Relaxed structures from a DFT study of the ligand transfer F* + TiCl4 → Cl* + TiFCl3, which hands Cl to a top Hf atom (originally bonded to 6 F) on HfF4(100)

They can include metastable forms and reference structures, such as a clean host or a free molecule. Learned potentials proposed many of the starting structures, and made any amorphous part.

A slab (Cl4F128Hf32Ti), relaxed in r2SCAN+rVV10 with the first 54 atoms held:
165
Lattice="12.5099 0 0 -3.1301 12.1119 0 0 0 30" pbc="T T F"
F 6.862 3.337 6
F -0.847 4.198 6.009
F -0.958 9.393 6
F 3.844 10.254 6.009
F 12.185 1.041 6.611
F 3.534 3.062 6.595
F 4.365 7.097 6.611
F 8.224 9.118 6.595
F 9.27 5.714 6.898
F 1.45 11.769 6.898
F 7.005 0.626 7.086
F -0.815 6.682 7.086
F 9.272 3.13 7.294
F 1.452 9.186 7.294
Hf 7.364 2.529 7.61
Hf 10.753 4.718 7.566
Hf -0.456 8.585 7.61
Hf 2.933 10.774 7.566
F 1.586 2.205 8.095
F 6.276 8.261 8.095
F 4.196 5.037 8.199
F 8.885 11.093 8.199
F 5.468 2.561 8.308
F 10.158 8.617 8.308
F 11.482 2.902 8.389
F 3.661 8.958 8.389
Hf -0.117 1.059 8.47
Hf 3.429 3.119 8.461
Hf 4.573 7.115 8.47
Hf 8.118 9.175 8.461
F 7.421 4.031 8.985
F -0.319 5.206 9.028
F -0.399 10.087 8.985
F 4.371 11.262 9.028
F 1.973 4.347 9.243
F 6.662 10.404 9.243
F 10.512 0.708 9.254
F 3.602 1.217 9.28
F 8.157 1.512 9.276
F 6.129 6.044 9.302
F 2.691 6.764 9.254
F 8.292 7.274 9.28
F 0.337 7.568 9.277
F -1.691 12.1 9.302
F 9.638 5.04 9.384
F 1.818 11.096 9.384
F 0.243 1.979 10.409
F 4.248 3.604 10.396
Hf 7.881 5.522 10.368
Hf 1.084 5.927 10.354
F 4.932 8.034 10.409
F 8.938 9.661 10.396
Hf 0.06 11.578 10.368
Hf 5.774 11.983 10.354
F 7.151 0.308 11.399
F 6.284 4.601 11.421
F 2.772 5.401 11.429
F -0.669 6.374 11.402
F -1.534 10.649 11.412
F 7.467 11.453 11.412
F 4.663 0.398 11.501
F 2.282 0.91 11.523
F 9.44 1.509 11.52
F 8.667 3.917 11.459
F 0.602 4.208 11.464
F 9.351 6.449 11.505
F 6.974 6.976 11.52
F 1.614 7.573 11.51
F 0.848 9.976 11.464
F 5.297 10.26 11.451
F -0.004 0.392 12.339
Hf 0.911 2.272 12.336
F 2.777 3.074 12.332
Hf 4.38 4.425 12.318
Hf 5.603 8.328 12.33
Hf 9.076 10.484 12.309
F 4.68 6.447 12.356
F 7.473 9.139 12.363
F 11.424 2.579 12.724
F 3.604 8.634 12.705
F 9.855 8.63 12.749
F 5.161 2.576 12.752
Hf 5.967 0.71 13.098
F 7.55 2.074 13.076
Hf 9.425 2.874 13.127
F 10.337 4.758 13.083
Hf 10.657 6.77 13.109
F -0.269 8.135 13.1
Hf 1.615 8.922 13.129
F 2.522 10.81 13.08
F 5.678 4.786 13.938
F -0.185 5.785 13.896
F 5.584 9.667 13.927
F -2.123 10.828 13.924
F 4.491 11.833 13.91
F 4.034 0.534 13.993
F 9.734 0.991 14.03
F 1.608 1.208 14.022
F 0.916 3.589 13.969
F 8.071 4.202 14
F 3.161 4.816 14.001
F 8.714 6.588 13.989
F 1.922 7.03 13.993
F 6.293 7.284 14.031
F 0.277 10.258 13.999
F 7.866 10.977 13.963
F 6.12 1.424 15.02
F 10.135 3.209 15.048
Hf 1.421 5.279 15.084
Hf 7.156 5.709 15.086
F -1.713 7.45 15.051
F 2.343 9.248 15.06
Hf 6.116 11.317 15.066
Hf -0.65 11.743 15.078
F 7.03 9.737 16.017
F -0.275 4.482 16.1
F -1.057 9.956 16.145
F 8.334 0.741 16.159
F 6.724 3.911 16.168
F 8.878 5.227 16.202
F 2.909 6.105 16.232
F 5.424 6.055 16.213
F 0.526 6.815 16.197
F 4.517 10.446 16.15
F 1.084 11.296 16.214
F -2.391 12.06 16.199
F 2.057 3.732 16.329
F 10.613 0.018 16.442
F 2.805 1.219 16.36
F 7.554 7.251 16.386
Hf 6.903 1.998 16.951
F 4.873 2.307 16.991
Hf 10.416 4.14 16.974
Hf -0.936 8.069 16.992
F 9.569 8.516 17.043
Hf 2.63 10.173 17.003
F 11.449 2.31 17.108
F 8.77 2.885 17.224
F 3.601 8.335 17.248
F 6.236 0.063 17.346
F 0.952 8.976 17.268
F 10.861 6.147 17.392
F 4.148 4.435 17.741
Hf 12.033 0.502 17.808
Hf 4.219 6.485 17.828
Hf 7.634 8.813 17.85
Hf 3.047 2.649 17.88
F 8.899 10.622 18.132
F 5.874 7.642 18.16
F 1.201 1.561 18.265
F 6.436 10.145 18.524
F 2.381 6.458 18.703
F 6.786 2.265 18.803
F 10.423 4.001 18.84
F -1.006 8.325 18.845
F 2.671 10.141 18.875
F 3.715 1.545 19.243
F 2.206 3.908 19.194
F 8.289 7.97 19.397
F 11.224 0.772 19.471
Cl 4.723 5.847 20.14
Cl -0.063 5.492 20.324
Ti 2.096 5.603 20.559
Cl 2.217 7.529 21.572
Cl 2.53 4.2 22.17

A slab (Cl4F128Hf32Ti), relaxed in r2SCAN+rVV10 with the first 54 atoms held:
165
Lattice="12.5099 0 0 -3.1301 12.1119 0 0 0 30" pbc="T T F"
F 6.862 3.337 6
F -0.847 4.198 6.009
F -0.958 9.393 6
F 3.844 10.254 6.009
F 12.185 1.041 6.611
F 3.534 3.062 6.595
F 4.365 7.097 6.611
F 8.224 9.118 6.595
F 9.27 5.714 6.898
F 1.45 11.769 6.898
F 7.005 0.626 7.086
F -0.815 6.682 7.086
F 9.272 3.13 7.294
F 1.452 9.186 7.294
Hf 7.364 2.529 7.61
Hf 10.753 4.718 7.566
Hf -0.456 8.585 7.61
Hf 2.933 10.774 7.566
F 1.586 2.205 8.095
F 6.276 8.261 8.095
F 4.196 5.037 8.199
F 8.885 11.093 8.199
F 5.468 2.561 8.308
F 10.158 8.617 8.308
F 11.482 2.902 8.389
F 3.661 8.958 8.389
Hf -0.117 1.059 8.47
Hf 3.429 3.119 8.461
Hf 4.573 7.115 8.47
Hf 8.118 9.175 8.461
F 7.421 4.031 8.985
F -0.319 5.206 9.028
F -0.399 10.087 8.985
F 4.371 11.262 9.028
F 1.973 4.347 9.243
F 6.662 10.404 9.243
F 10.512 0.708 9.254
F 3.602 1.217 9.28
F 8.157 1.512 9.276
F 6.129 6.044 9.302
F 2.691 6.764 9.254
F 8.292 7.274 9.28
F 0.337 7.568 9.277
F -1.691 12.1 9.302
F 9.638 5.04 9.384
F 1.818 11.096 9.384
F 0.243 1.979 10.409
F 4.248 3.604 10.396
Hf 7.881 5.522 10.368
Hf 1.084 5.927 10.354
F 4.932 8.034 10.409
F 8.938 9.661 10.396
Hf 0.06 11.578 10.368
Hf 5.774 11.983 10.354
F 7.151 0.309 11.398
F 6.284 4.601 11.421
F 2.772 5.401 11.429
F -0.669 6.375 11.402
F -1.534 10.649 11.412
F 7.467 11.453 11.412
F 4.663 0.398 11.501
F 2.282 0.911 11.523
F 9.44 1.509 11.521
F 8.667 3.917 11.459
F 0.602 4.208 11.464
F 9.351 6.449 11.505
F 6.974 6.976 11.52
F 1.614 7.573 11.51
F 0.849 9.975 11.463
F 5.297 10.26 11.45
F -0.005 0.392 12.339
Hf 0.911 2.272 12.336
F 2.777 3.074 12.332
Hf 4.38 4.425 12.318
Hf 5.603 8.328 12.33
Hf 9.076 10.484 12.309
F 4.68 6.447 12.355
F 7.473 9.139 12.363
F 11.424 2.579 12.725
F 3.604 8.634 12.705
F 9.856 8.63 12.749
F 5.162 2.576 12.751
Hf 5.968 0.71 13.098
F 7.551 2.074 13.077
Hf 9.426 2.874 13.127
F 10.337 4.759 13.084
Hf 10.657 6.77 13.11
F -0.269 8.135 13.103
Hf 1.615 8.922 13.129
F 2.522 10.81 13.08
F 5.679 4.787 13.938
F -0.184 5.785 13.894
F 5.584 9.667 13.927
F -2.125 10.828 13.924
F 4.493 11.834 13.908
F 4.034 0.536 13.994
F 9.735 0.991 14.031
F 1.607 1.207 14.022
F 0.916 3.589 13.969
F 8.071 4.203 14
F 3.162 4.816 14.002
F 8.714 6.588 13.988
F 1.923 7.029 13.993
F 6.293 7.284 14.031
F 0.276 10.262 13.994
F 7.864 10.978 13.963
F 6.122 1.423 15.021
F 10.135 3.21 15.049
Hf 1.421 5.279 15.083
Hf 7.157 5.71 15.086
F -1.714 7.447 15.052
F 2.339 9.249 15.06
Hf 6.116 11.317 15.066
Hf -0.65 11.743 15.077
F 7.028 9.736 16.017
F -0.277 4.482 16.099
F -1.056 9.952 16.14
F 4.514 10.445 16.148
F 8.334 0.739 16.161
F 6.725 3.91 16.166
F 8.879 5.228 16.203
F 2.909 6.105 16.231
F 5.424 6.055 16.213
F 0.526 6.815 16.197
F 1.083 11.296 16.214
F -2.388 12.057 16.201
F 2.055 3.732 16.329
F 10.615 0.018 16.441
F 2.805 1.221 16.357
F 7.554 7.251 16.387
Hf 6.903 1.998 16.951
F 4.874 2.307 16.989
Hf 10.415 4.141 16.975
Hf -0.936 8.068 16.992
F 9.569 8.515 17.043
Hf 2.63 10.173 17.003
F 11.449 2.31 17.113
F 8.771 2.884 17.224
F 3.599 8.334 17.246
F 6.235 0.063 17.349
F 0.951 8.976 17.269
F 10.862 6.147 17.393
F 4.147 4.434 17.738
Hf 12.034 0.501 17.808
Hf 4.219 6.484 17.828
Hf 7.633 8.815 17.849
Hf 3.047 2.648 17.878
F 8.9 10.621 18.131
F 5.872 7.645 18.158
F 1.203 1.559 18.263
F 6.436 10.15 18.521
F 2.382 6.455 18.704
F 6.785 2.271 18.802
F 10.418 4.002 18.842
F -1.005 8.324 18.845
F 2.673 10.139 18.875
F 3.716 1.545 19.241
F 2.206 3.907 19.192
F 8.286 7.978 19.401
F 11.229 0.766 19.474
Cl 4.727 5.843 20.137
Cl -0.06 5.476 20.332
Ti 2.098 5.599 20.56
Cl 2.215 7.528 21.565
Cl 2.545 4.2 22.17

A slab (Cl4F128Hf32Ti), relaxed in r2SCAN+rVV10 with the first 54 atoms held:
165
Lattice="12.5099 0 0 -3.1301 12.1119 0 0 0 30" pbc="T T F"
F 6.862 3.337 6
F -0.847 4.198 6.009
F -0.958 9.393 6
F 3.844 10.254 6.009
F 12.185 1.041 6.611
F 3.534 3.062 6.595
F 4.365 7.097 6.611
F 8.224 9.118 6.595
F 9.27 5.714 6.898
F 1.45 11.769 6.898
F 7.005 0.626 7.086
F -0.815 6.682 7.086
F 9.272 3.13 7.294
F 1.452 9.186 7.294
Hf 7.364 2.529 7.61
Hf 10.753 4.718 7.566
Hf -0.456 8.585 7.61
Hf 2.933 10.774 7.566
F 1.586 2.205 8.095
F 6.276 8.261 8.095
F 4.196 5.037 8.199
F 8.885 11.093 8.199
F 5.468 2.561 8.308
F 10.158 8.617 8.308
F 11.482 2.902 8.389
F 3.661 8.958 8.389
Hf -0.117 1.059 8.47
Hf 3.429 3.119 8.461
Hf 4.573 7.115 8.47
Hf 8.118 9.175 8.461
F 7.421 4.031 8.985
F -0.319 5.206 9.028
F -0.399 10.087 8.985
F 4.371 11.262 9.028
F 1.973 4.347 9.243
F 6.662 10.404 9.243
F 10.512 0.708 9.254
F 3.602 1.217 9.28
F 8.157 1.512 9.276
F 6.129 6.044 9.302
F 2.691 6.764 9.254
F 8.292 7.274 9.28
F 0.337 7.568 9.277
F -1.691 12.1 9.302
F 9.638 5.04 9.384
F 1.818 11.096 9.384
F 0.243 1.979 10.409
F 4.248 3.604 10.396
Hf 7.881 5.522 10.368
Hf 1.084 5.927 10.354
F 4.932 8.034 10.409
F 8.938 9.661 10.396
Hf 0.06 11.578 10.368
Hf 5.774 11.983 10.354
F 7.162 0.311 11.426
F 0.611 4.202 11.449
F 6.289 4.601 11.408
F 2.779 5.4 11.413
F -0.666 6.357 11.409
F -1.539 10.658 11.412
F 7.467 11.458 11.419
F 4.665 0.401 11.495
F 2.289 0.924 11.517
F 9.436 1.512 11.52
F 8.668 3.909 11.459
F 9.354 6.438 11.511
F 6.981 6.984 11.516
F 1.622 7.564 11.523
F 0.831 9.971 11.466
F 5.3 10.26 11.455
F 0.003 0.389 12.348
Hf 0.918 2.273 12.335
Hf 4.386 4.431 12.31
F 4.692 6.45 12.34
Hf 5.604 8.327 12.332
Hf 9.075 10.483 12.312
F 2.789 3.084 12.367
F 7.471 9.144 12.372
F 5.172 2.575 12.732
F 11.425 2.564 12.719
F 3.606 8.632 12.711
F 9.856 8.626 12.732
Hf 5.947 0.714 13.116
F 7.558 2.056 13.132
Hf 9.432 2.87 13.124
F 10.354 4.75 13.081
Hf 10.662 6.767 13.113
F -0.268 8.125 13.074
Hf 1.611 8.925 13.13
F 2.5 10.812 13.051
F 0.901 3.623 13.925
F 5.704 4.771 13.909
F -0.202 5.795 13.947
F 5.58 9.672 13.942
F -2.122 10.813 13.92
F 4.005 0.502 13.979
F 9.728 0.961 14.015
F 1.615 1.222 14.028
F 8.097 4.21 13.976
F 3.18 4.92 13.97
F 8.732 6.595 13.999
F 1.917 7.057 14.05
F 6.305 7.277 14.027
F 0.259 10.214 14.047
F 7.863 10.966 13.985
F 4.438 11.815 13.962
F 6.04 1.437 15.043
F -1.712 7.519 15.042
F 2.387 9.291 15.035
F 10.166 3.175 15.05
Hf 1.446 5.263 15.093
Hf 7.172 5.686 15.081
Hf 6.098 11.333 15.063
Hf -0.674 11.738 15.095
F 2.312 3.651 16.038
F 7.036 9.702 16.014
F 0.667 0 16.118
F 8.298 0.782 16.127
F 6.764 3.888 16.126
F -0.181 4.409 16.137
F 8.923 5.206 16.18
F 5.403 5.981 16.152
F 0.519 6.813 16.192
F -1.128 9.979 16.211
F 4.568 10.441 16.225
F 1.063 11.257 16.206
F 2.833 1.167 16.415
F 7.53 7.217 16.394
F 2.811 6.045 16.451
F 7.426 12.081 16.488
Hf 6.866 2.01 16.983
Hf 10.459 4.105 16.983
Hf -0.923 8.056 16.977
Hf 2.634 10.16 16.985
F 4.874 2.473 17.138
F 9.554 8.404 17.104
F 11.492 2.263 17.169
F 3.493 8.271 17.156
F 6.185 0.064 17.296
F 8.783 2.9 17.258
F 10.9 6.115 17.34
F 0.932 8.98 17.262
Hf 12.026 0.431 17.84
Hf 4.288 6.501 17.84
Hf 7.637 8.843 17.775
Hf 2.861 2.671 17.884
F 5.774 7.926 17.995
F 3.822 4.521 18.147
F 8.999 10.536 18.078
F 1.292 1.148 18.373
F 1.366 3.707 18.474
F 6.621 10.217 18.624
F -1.005 8.234 18.845
F 6.905 2.079 18.853
F 10.496 4.055 18.856
F 2.71 10.123 18.855
Cl 6.437 5.317 19.009
F 8.079 7.689 19.318
F 11.182 0.657 19.492
F 3.583 1.993 19.481
F 3.581 6.855 19.54
Ti 7.284 6.457 20.917
Cl 9.358 6.267 21.514
Cl 6.321 8.288 21.576
Cl 6.359 5.028 22.265
